Relaxed crystal structures

BaNb2O3(AsO4)2 (R-3m), relaxed in r2SCAN:
{"group": "R-3m", "cell": {"a": 5.464, "c": 28.902}, "sites": [["Ba", "3a", 0, 0, 0], ["Nb", "6c", 0, 0, 0.1304], ["As", "6c", 0, 0, 0.3977], ["O", "6c", 0, 0, 0.3405], ["O", "9d", 0.5, 0, 0.5], ["O", "18h", 0.1652, 0.8348, 0.0844]]}

Ba3PbF8 (I4/mmm), relaxed in r2SCAN:
{"group": "I4/mmm", "cell": {"a": 6.128, "c": 12.243}, "sites": [["Ba", "2a", 0, 0, 0], ["Ba", "4d", 0, 0.5, 0.25], ["Pb", "2b", 0, 0, 0.5], ["F", "16m", 0.2445, 0.2445, 0.3774]]}

CsBa2Al2F11 (I4/mmm), relaxed in r2SCAN:
{"group": "I4/mmm", "cell": {"a": 5.974, "c": 14.59}, "sites": [["Cs", "2a", 0, 0, 0], ["Ba", "4d", 0, 0.5, 0.25], ["Al", "4e", 0, 0, 0.3765], ["F", "2b", 0, 0, 0.5], ["F", "4e", 0, 0, 0.2502], ["F", "16m", 0.213, 0.213, 0.3701]]}

Ba3PbCl4F4 (P4mm), relaxed in r2SCAN:
{"group": "P4mm", "cell": {"a": 4.339, "c": 14.425}, "sites": [["Ba", "1a", 0, 0, 0], ["Ba", "1a", 0, 0, 0.4894], ["Ba", "1b", 0.5, 0.5, 0.6989], ["Pb", "1b", 0.5, 0.5, 0.1992], ["Cl", "1a", 0, 0, 0.2676], ["Cl", "1a", 0, 0, 0.775], ["Cl", "1b", 0.5, 0.5, 0.4143], ["Cl", "1b", 0.5, 0.5, 0.9254], ["F", "2c", 0.5, 0, 0.1038], ["F", "2c", 0.5, 0, 0.5946]]}

KBa2Ga2F11 (I4/mmm), relaxed in r2SCAN:
{"group": "I4/mmm", "cell": {"a": 5.847, "c": 15.311}, "sites": [["K", "2a", 0, 0, 0], ["Ba", "4d", 0, 0.5, 0.25], ["Ga", "4e", 0, 0, 0.3783], ["F", "2b", 0, 0, 0.5], ["F", "4e", 0, 0, 0.2522], ["F", "16m", 0.2282, 0.2282, 0.3706]]}

Ba3PbCl8 (I4/mmm), relaxed in r2SCAN:
{"group": "I4/mmm", "cell": {"a": 7.257, "c": 14.501}, "sites": [["Ba", "2a", 0, 0, 0], ["Ba", "4d", 0, 0.5, 0.25], ["Pb", "2b", 0, 0, 0.5], ["Cl", "16m", 0.2442, 0.2442, 0.3776]]}

Ba3PbCl8 (Pm), relaxed in r2SCAN:
{"group": "Pm", "cell": {"a": 7.856, "b": 4.729, "c": 9.364, "beta": 88.51}, "sites": [["Pb", "1a", 0.251, 0, 0.121], ["Ba", "1a", 0.7749, 0, 0.406], ["Ba", "1b", 0.7606, 0.5, 0.912], ["Ba", "1b", 0.2776, 0.5, 0.6351], ["Cl", "1a", 0.1764, 0, 0.439], ["Cl", "1a", 0.6351, 0, 0.0981], ["Cl", "1b", 0.8875, 0.5, 0.6005], ["Cl", "1b", 0.3596, 0.5, 0.9632], ["Cl", "1a", 0.047, 0, 0.8641], ["Cl", "1a", 0.549, 0, 0.7054], ["Cl", "1b", 0.9863, 0.5, 0.1898], ["Cl", "1b", 0.5178, 0.5, 0.3708]]}

Ba3PbCl4F4 (P4mm), relaxed in r2SCAN:
{"group": "P4mm", "cell": {"a": 6.134, "c": 7.239}, "sites": [["Pb", "1a", 0, 0, 0.2], ["Ba", "1b", 0.5, 0.5, 0.2209], ["Ba", "2c", 0.5, 0, 0.8033], ["F", "4d", 0.2421, 0.2421, 0.0144], ["Cl", "1a", 0, 0, 0.6523], ["Cl", "1b", 0.5, 0.5, 0.6668], ["Cl", "2c", 0.5, 0, 0.3592]]}

CsBa2Ga2F11 (I4/mmm), relaxed in r2SCAN:
{"group": "I4/mmm", "cell": {"a": 5.991, "c": 15.244}, "sites": [["Cs", "2a", 0, 0, 0], ["Ba", "4d", 0, 0.5, 0.25], ["Ga", "4e", 0, 0, 0.3756], ["F", "2b", 0, 0, 0.5], ["F", "4e", 0, 0, 0.2489], ["F", "16m", 0.2223, 0.2223, 0.3672]]}
